Relaxed structures: Ni7In3

Films of Ni7In3 with (100) faces were cut to different thicknesses. Each has the bulk's composition, and bare surfaces. Indices refer to the conventional cell of the ordered crystal (C2/m). On the cubic axes of the simpler crystal in which Ni and In aren't told apart, (100) is of the type {110}. The in-plane lattice was held at the bulk's, and all atoms relaxed.

Ni7In3 (C2/m), relaxed in PBEsol:
{"group": "C2/m", "cell": {"a": 13.473, "b": 3.8, "c": 5.258, "beta": 105.55}, "sites": [["In", "2c", 0, 0, 0.5], ["In", "4i", 0.1942, 0, 0.1224], ["Ni", "2a", 0, 0, 0], ["Ni", "4i", 0.0971, 0.5, 0.8136], ["Ni", "4i", 0.0996, 0.5, 0.315], ["Ni", "4i", 0.2001, 0, 0.6066]]}

Ni7In3 (C2/m), relaxed in r2SCAN+rVV10:
{"group": "C2/m", "cell": {"a": 13.472, "b": 3.806, "c": 5.252, "beta": 105.73}, "sites": [["In", "2c", 0, 0, 0.5], ["In", "4i", 0.1943, 0, 0.1225], ["Ni", "2a", 0, 0, 0], ["Ni", "4i", 0.0971, 0.5, 0.8136], ["Ni", "4i", 0.0996, 0.5, 0.3149], ["Ni", "4i", 0.2, 0, 0.6067]]}

The (100) surface of Ni7In3 (C2/m), 6.5 Å film, relaxed in r2SCAN:
10
Lattice="3.8214 0 0 0 5.275 0 0 0 18.1933" pbc="T T F"
In 1.911 1.811 6.466
Ni 1.911 4.449 6.651
Ni 0 0.531 7.805
Ni 0 3.092 7.805
Ni 1.911 1.811 9.097
In 1.911 4.449 9.097
Ni 0 0.531 10.388
Ni 0 3.092 10.388
Ni 1.911 4.449 11.542
In 1.911 1.811 11.727

The (100) surface of Ni7In3 (C2/m), 6.5 Å film, relaxed in PBEsol:
10
Lattice="3.8001 0 0 0 5.2582 0 0 0 18.1933" pbc="T T F"
In 1.9 1.806 6.469
Ni 1.9 4.435 6.658
Ni 0 0.528 7.809
Ni 0 3.083 7.809
Ni 1.9 1.806 9.097
In 1.9 4.435 9.097
Ni 0 0.528 10.384
Ni 0 3.083 10.384
Ni 1.9 4.435 11.535
In 1.9 1.806 11.724

The (100) surface of Ni7In3 (C2/m), 6.5 Å film, relaxed in r2SCAN+rVV10:
10
Lattice="3.8056 0 0 0 5.2528 0 0 0 18.1933" pbc="T T F"
In 1.903 1.804 6.468
Ni 1.903 4.43 6.654
Ni 0 0.527 7.81
Ni 0 3.08 7.81
Ni 1.903 1.804 9.097
In 1.903 4.43 9.097
Ni 0 0.527 10.384
Ni 0 3.08 10.384
Ni 1.903 4.43 11.539
In 1.903 1.804 11.725

The (100) surface of Ni7In3 (C2/m), 13.0 Å film, relaxed in r2SCAN:
20
Lattice="3.8214 0 0 0 5.275 0 0 0 24.6831" pbc="T T F"
In 1.911 1.8 6.412
Ni 1.911 4.436 6.69
Ni 0 0.519 7.785
Ni 0 3.096 7.784
Ni 1.911 1.83 9.03
In 1.911 4.468 9.157
Ni 0 0.544 10.354
Ni 0 3.147 10.351
In 1.911 1.878 11.586
Ni 1.911 4.618 11.741
Ni 0 0.816 12.942
In 0 3.556 13.097
Ni 1.911 2.287 14.332
Ni 1.911 4.89 14.329
In 0 0.966 15.526
Ni 0 3.604 15.654
Ni 1.911 2.339 16.899
Ni 1.911 4.916 16.898
Ni 0 0.998 17.993
In 0 3.634 18.271

The (100) surface of Ni7In3 (C2/m), 13.0 Å film, relaxed in PBEsol:
20
Lattice="3.8001 0 0 0 5.2582 0 0 0 24.6831" pbc="T T F"
In 1.9 1.807 6.429
Ni 1.9 4.435 6.706
Ni 0 0.528 7.8
Ni 0 3.098 7.799
Ni 1.9 1.834 9.04
In 1.9 4.463 9.166
Ni 0 0.547 10.363
Ni 0 3.149 10.36
In 1.9 1.878 11.588
Ni 1.9 4.607 11.742
Ni 0 0.81 12.941
In 0 3.539 13.095
Ni 1.9 2.268 14.324
Ni 1.9 4.87 14.32
In 0 0.954 15.517
Ni 0 3.583 15.643
Ni 1.9 2.319 16.884
Ni 1.9 4.889 16.883
Ni 0 0.982 17.977
In 0 3.61 18.255

The (100) surface of Ni7In3 (C2/m), 13.0 Å film, relaxed in r2SCAN+rVV10:
20
Lattice="3.8056 0 0 0 5.2528 0 0 0 24.6831" pbc="T T F"
In 1.903 1.795 6.427
Ni 1.903 4.42 6.704
Ni 0 0.518 7.801
Ni 0 3.086 7.8
Ni 1.903 1.824 9.041
In 1.903 4.451 9.167
Ni 0 0.543 10.361
Ni 0 3.138 10.359
In 1.903 1.873 11.59
Ni 1.903 4.599 11.742
Ni 0 0.812 12.941
In 0 3.539 13.093
Ni 1.903 2.273 14.324
Ni 1.903 4.868 14.322
In 0 0.961 15.516
Ni 0 3.587 15.642
Ni 1.903 2.326 16.883
Ni 1.903 4.894 16.882
Ni 0 0.992 17.979
In 0 3.616 18.257

The (100) surface of Ni7In3 (C2/m), 19.5 Å film, relaxed in r2SCAN:
30
Lattice="3.8214 0 0 0 5.275 0 0 0 31.1729" pbc="T T F"
In 1.911 1.84 6.41
Ni 1.911 4.476 6.675
Ni 0 0.556 7.784
Ni 0 3.133 7.771
Ni 1.911 1.857 9.025
In 1.911 4.494 9.142
Ni 0 3.167 10.337
Ni 0 0.558 10.356
In 1.911 1.89 11.579
Ni 1.911 4.637 11.719
Ni 0 0.838 12.968
In 0 3.575 13.063
Ni 1.911 2.287 14.312
Ni 1.911 4.926 14.3
In 0 0.985 15.586
Ni 0 3.623 15.586
Ni 1.911 2.32 16.873
Ni 1.911 4.959 16.861
In 0 3.671 18.11
Ni 0 1.133 18.205
Ni 1.911 2.609 19.454
In 1.911 0.081 19.594
Ni 0 1.412 20.817
Ni 0 4.079 20.836
In 1.911 2.752 22.031
Ni 1.911 0.113 22.148
Ni 0 1.414 23.389
Ni 0 4.113 23.402
Ni 1.911 2.77 24.498
In 1.911 0.131 24.763

The (100) surface of Ni7In3 (C2/m), 19.5 Å film, relaxed in PBEsol:
30
Lattice="3.8001 0 0 0 5.2582 0 0 0 31.1729" pbc="T T F"
In 1.9 1.852 6.435
Ni 1.9 4.48 6.702
Ni 0 0.571 7.808
Ni 0 3.141 7.796
Ni 1.9 1.868 9.044
In 1.9 4.497 9.161
Ni 0 0.57 10.373
Ni 0 3.174 10.354
In 1.9 1.898 11.59
Ni 1.9 4.634 11.73
Ni 0 0.841 12.977
In 0 3.567 13.07
Ni 1.9 2.279 14.315
Ni 1.9 4.912 14.305
In 0 0.982 15.586
Ni 0 3.611 15.586
Ni 1.9 2.311 16.868
Ni 1.9 4.943 16.858
In 0 3.655 18.103
Ni 0 1.123 18.196
Ni 1.9 2.589 19.443
In 1.9 0.066 19.582
Ni 0 1.395 20.8
Ni 0 4.049 20.819
In 1.9 2.726 22.012
Ni 1.9 0.096 22.128
Ni 0 1.393 23.365
Ni 0 4.081 23.377
Ni 1.9 2.743 24.471
In 1.9 0.113 24.738

The (100) surface of Ni7In3 (C2/m), 19.5 Å film, relaxed in r2SCAN+rVV10:
30
Lattice="3.8056 0 0 0 5.2528 0 0 0 31.1729" pbc="T T F"
In 1.903 1.824 6.437
Ni 1.903 4.45 6.702
Ni 0 0.546 7.812
Ni 0 3.114 7.8
Ni 1.903 1.843 9.049
In 1.903 4.469 9.164
Ni 0 0.552 10.375
Ni 0 3.151 10.358
In 1.903 1.88 11.596
Ni 1.903 4.613 11.732
Ni 0 0.83 12.979
In 0 3.554 13.071
Ni 1.903 2.274 14.317
Ni 1.903 4.902 14.305
In 0 0.981 15.586
Ni 0 3.608 15.586
Ni 1.903 2.313 16.868
Ni 1.903 4.942 16.856
In 0 3.661 18.102
Ni 0 1.132 18.194
Ni 1.903 2.602 19.441
In 1.903 0.082 19.577
Ni 0 1.411 20.798
Ni 0 4.064 20.815
In 1.903 2.746 22.008
Ni 1.903 0.119 22.124
Ni 0 1.416 23.361
Ni 0 4.102 23.373
Ni 1.903 2.765 24.47
In 1.903 0.138 24.736
